Relaxed structures: β-Al0.5In0.25Ga1.25O3/β-Al0.75In0.25GaO3 on β-Al0.5In0.25Ga1.25O3(010)

Each layer is strained to the substrate's lattice, and an alloy is one ordered cell. In a superlattice, the layers' middles were held while the interfaces relaxed.

Bulk beta-Al0.75In0.25GaO3, strained in its (010) plane (Al0.75In0.25GaO3), relaxed in r2SCAN:
{"group": "Pm", "cell": {"a": 5.814, "b": 3.015, "c": 12.324, "beta": 103.38}, "sites": [["Al", "1a", 0.3285, 0, 0.6659], ["Al", "1b", 0.2974, 0.5, 0.1489], ["Al", "1b", 0.679, 0.5, 0.8408], ["Ga", "1a", 0.1969, 0, 0.9057], ["Ga", "1a", 0.7838, 0, 0.082], ["Ga", "1b", 0.2179, 0.5, 0.4201], ["Ga", "1b", 0.8132, 0.5, 0.6073], ["In", "1a", 0.6815, 0, 0.3418], ["O", "1a", 0.1017, 0, 0.1498], ["O", "1a", 0.2754, 0, 0.5085], ["O", "1a", 0.438, 0, 0.8259], ["O", "1a", 0.5405, 0, 0.1594], ["O", "1a", 0.7597, 0, 0.5199], ["O", "1a", 0.8792, 0, 0.8347], ["O", "1b", 0.1318, 0.5, 0.6695], ["O", "1b", 0.2477, 0.5, 0.9931], ["O", "1b", 0.4072, 0.5, 0.3167], ["O", "1b", 0.5664, 0.5, 0.6817], ["O", "1b", 0.7334, 0.5, 0.994], ["O", "1b", 0.9207, 0.5, 0.3341]]}

A superlattice of the two layers (18 Al, 31 Ga, 7 In and 84 O atoms), relaxed in r2SCAN:
140
Lattice="5.814 0 0 -2.8527 11.9893 0 0 0 21.2122" pbc="T T T"
Ga 4.329 0.985 0.011
O 0.168 1.801 0.013
O 2.691 1.909 0.009
In 2.989 4.087 0.01
O 0.152 6.09 0.015
O 2.929 6.218 0.002
O 0.194 9.911 0.002
O 2.732 10.031 0.008
Ga -1.432 10.869 0.013
Al 1.306 1.786 1.528
O 1.469 3.786 1.526
O 4.39 3.995 1.529
Ga 0.066 5.013 1.514
Ga 2.987 7.261 1.512
O -1.168 8.034 1.461
O 1.369 8.189 1.478
Al 1.563 10.098 1.523
O -1.391 11.915 1.525
O 1.436 11.934 1.528
Ga 4.329 0.991 3.045
O 0.172 1.801 3.047
O 2.69 1.908 3.042
In 2.982 4.088 3.045
O 2.936 6.229 3.036
Ga -0.009 7.979 3.029
O 0.207 9.957 3.041
O 2.737 10.035 3.043
Ga -1.436 10.888 3.048
O 0.154 6.028 3.052
Al 1.305 1.784 4.569
O 1.47 3.772 4.569
O 4.379 3.976 4.569
Ga 0.059 4.983 4.569
Ga 2.974 7.24 4.569
O -1.201 8.046 4.569
O 1.384 8.201 4.569
Al 1.573 10.116 4.569
O -1.392 11.921 4.569
O 1.443 11.948 4.569
Ga 4.331 0.992 6.092
O 0.172 1.805 6.092
O 2.69 1.904 6.092
In 2.981 4.074 6.092
O 0.148 6.021 6.092
O 2.925 6.211 6.092
Ga 0 7.982 6.092
O 0.211 9.966 6.092
O 2.737 10.048 6.092
Ga -1.432 10.891 6.092
Al 1.305 1.785 7.614
O 1.47 3.774 7.614
O 4.378 3.977 7.614
Ga 0.058 4.984 7.614
Ga 2.972 7.245 7.612
O -1.202 8.051 7.62
O 1.38 8.2 7.615
Al 1.57 10.108 7.611
O -1.392 11.919 7.615
O 1.442 11.942 7.613
Ga 4.327 0.989 9.133
O 0.169 1.801 9.132
O 2.689 1.908 9.137
In 2.981 4.089 9.136
O 0.152 6.029 9.129
O 2.934 6.23 9.142
O 0.206 9.956 9.141
O 2.736 10.029 9.137
Ga -1.438 10.884 9.132
Ga -0.012 7.978 9.154
Al 1.304 1.785 10.649
O 4.39 3.992 10.649
O 1.436 11.933 10.649
O 1.467 3.785 10.652
Ga 0.064 5.011 10.665
Ga 2.984 7.261 10.665
O -1.172 8.035 10.719
O 1.366 8.187 10.702
Al 1.56 10.097 10.654
O -1.393 11.914 10.652
Ga 4.327 0.986 12.163
O 0.167 1.801 12.162
O 2.689 1.908 12.166
In 2.988 4.085 12.166
O 0.149 6.089 12.161
O 2.927 6.216 12.173
Al 0.018 7.988 12.186
O 0.193 9.911 12.173
O 2.731 10.028 12.168
Ga -1.434 10.867 12.163
Al 1.304 1.784 13.674
O 1.464 3.795 13.674
O 4.401 4.005 13.675
Ga 0.07 5.035 13.675
Ga 2.997 7.275 13.674
O -1.143 8.022 13.682
O 1.351 8.173 13.675
Al 1.551 10.088 13.672
O -1.393 11.909 13.676
O 1.429 11.923 13.674
Ga 4.323 0.983 15.183
O 0.164 1.796 15.183
O 2.688 1.912 15.183
In 2.987 4.098 15.183
O 0.15 6.097 15.183
O 2.933 6.233 15.183
Al 0.01 7.984 15.183
O 0.191 9.902 15.183
O 2.731 10.008 15.183
Ga -1.439 10.859 15.183
Al 1.304 1.785 16.69
O 1.464 3.797 16.69
O 4.4 4.006 16.69
Ga 0.068 5.037 16.69
Ga 2.996 7.281 16.69
O -1.144 8.027 16.69
O 1.349 8.173 16.69
Al 1.549 10.081 16.69
O -1.393 11.907 16.69
O 1.428 11.918 16.69
Ga 4.324 0.984 18.199
O 0.166 1.797 18.201
O 2.689 1.913 18.199
In 2.989 4.097 18.201
O 0.153 6.096 18.2
O 2.934 6.233 18.198
Al 0.011 7.985 18.196
O 0.191 9.902 18.2
O 2.731 10.012 18.201
Ga -1.438 10.863 18.202
Al 1.305 1.785 19.712
O 1.466 3.796 19.711
O 4.401 4.008 19.711
Ga 0.071 5.038 19.71
Ga 2.999 7.274 19.71
O -1.14 8.02 19.702
O 1.354 8.175 19.709
Al 1.553 10.088 19.712
O -1.391 11.911 19.711
O 1.43 11.925 19.711
Al 0.02 7.988 21.201
